Relaxed point defects in ZnZr8N4 (I4/m)

Each is one defect in a periodic cell, named by the atoms that it adds and removes. Nearby atoms may have rearranged, and its site needn't be the most stable one. Unless it was free, the lattice is the bulk crystal's, which may come from another functional.

Mn in place of one Zr atom (MnN20Zn5Zr39, net moment 2.1 μB), relaxed in r2SCAN:
65
Lattice="0 11.3132 0 5.6566 -5.6566 8.2322 22.6264 0 16.4644" pbc="T T T"
Zr 2.031 1.645 1.64
N 2.021 3.901 1.62
Zr 1.765 6.099 1.64
Zr 1.656 9.244 1.655
Zr 3.851 -0.456 3.291
N 3.573 1.76 3.284
Zr 3.596 4.027 3.302
Zr 4.025 7.712 3.303
Zr 5.188 1.84 4.934
Zn 5.655 5.631 4.938
Zr 6.132 9.498 4.92
N 3.932 -2.07 4.962
Zr 7.421 0.443 6.592
Zr 7.312 3.588 6.577
Zr 7.688 7.301 6.592
N 7.678 9.557 6.612
Mn 6.14 -1.842 8.232
Zr 9.192 -1.638 8.232
Zr 9.661 2.042 8.232
N 7.399 2.064 8.232
Zr 9.487 5.203 8.232
N 9.212 7.422 8.232
Zn 11.284 -0.013 9.874
N 9.566 3.58 9.879
Zr 11.773 3.846 9.876
Zr 10.846 7.491 9.868
N 13.085 7.745 9.871
Zr 12.975 -2.048 11.509
Zr 13.369 1.627 11.524
N 13.377 3.907 11.524
Zr 13.128 6.135 11.514
N 15.246 9.243 11.502
N 13.065 -3.587 13.163
Zr 15.165 -0.456 13.173
N 14.886 1.76 13.18
Zr 14.909 4.027 13.163
Zr 15.338 7.712 13.162
N 15.223 -2.077 14.818
Zr 17.43 -1.811 14.821
Zr 16.503 1.835 14.828
N 18.742 2.089 14.826
Zn 16.941 5.644 14.823
N 19.026 -1.749 16.464
Zr 18.793 0.483 16.464
Zr 18.61 3.623 16.464
N 20.977 3.592 16.464
Zr 19.031 7.276 16.464
Zr 22.157 7.539 16.464
Zn 22.621 11.212 16.464
N 20.542 -3.913 18.116
Zr 20.552 -1.641 18.115
Zr 21.025 2.054 18.082
Zr 20.887 5.191 18.069
Zr 22.158 -3.817 19.762
Zn 22.625 -0.025 19.759
Zr 23.101 3.841 19.777
N 24.378 7.727 19.765
Zr 24.288 -2.048 21.42
Zr 24.683 1.627 21.405
N 24.69 3.907 21.405
Zr 24.441 6.135 21.415
N 26.199 1.744 23.045
Zr 26.209 4.016 23.046
Zr 26.681 -3.603 23.079
Zr 26.544 -0.466 23.092

Mn in place of one N atom (MnN19Zn5Zr40), relaxed in r2SCAN:
65
Lattice="0 11.3132 0 5.6566 -5.6566 8.2322 22.6264 0 16.4644" pbc="T T T"
N 2.085 3.889 1.633
Zr 2.044 1.64 1.651
Zr 1.638 9.309 1.731
Zr 1.796 6.073 1.903
Zr 3.847 -0.455 3.298
N 3.583 1.756 3.281
Zr 3.609 4.024 3.312
Zr 4.024 7.741 3.299
N 3.909 -2.068 4.95
Zr 5.163 1.829 4.909
Zn 5.62 5.69 4.921
Zr 6.12 9.494 4.93
Zr 7.453 0.416 6.33
Zr 7.295 3.653 6.502
Zr 7.7 7.296 6.581
N 7.742 9.546 6.599
Zr 6.119 -1.74 8.232
Zr 9.239 -1.624 8.232
Mn 7.512 1.792 8.232
Zr 9.892 2.05 8.232
Zr 9.458 5.157 8.232
N 9.224 7.417 8.232
Zn 11.351 -0.054 9.931
N 9.593 3.606 9.919
Zr 11.783 3.873 9.886
Zr 10.833 7.475 9.854
N 13.066 7.738 9.866
Zr 12.951 -2.054 11.51
Zr 13.346 1.644 11.532
N 13.389 3.904 11.517
Zr 13.132 6.121 11.465
N 15.222 9.245 11.514
N 13.057 -3.587 13.074
Zr 15.16 -0.455 13.166
N 14.896 1.756 13.183
Zr 14.922 4.024 13.153
Zr 15.337 7.741 13.165
N 15.25 -2.05 14.778
Zr 17.439 -1.784 14.81
Zr 16.49 1.819 14.842
N 18.722 2.081 14.831
Zn 17.008 5.603 14.766
N 19.047 -1.74 16.464
Zn 22.607 0.035 16.464
Zr 18.794 0.476 16.464
Zr 18.599 3.596 16.464
N 20.881 3.59 16.464
Zr 19.012 7.309 16.464
Zr 22.105 7.406 16.464
N 20.538 -3.906 18.147
Zr 20.566 -1.64 18.105
Zr 21.004 2.067 18.099
Zr 20.764 5.19 18.121
Zr 22.132 -3.828 19.787
Zn 22.59 0.034 19.776
Zr 23.09 3.837 19.766
N 24.371 7.726 19.855
Zr 24.264 -2.054 21.419
Zr 24.659 1.644 21.397
N 24.702 3.904 21.411
Zr 24.445 6.121 21.463
Zr 26.42 -0.466 23.04
N 26.195 1.75 23.014
Zr 26.66 -3.59 23.062
Zr 26.222 4.017 23.056
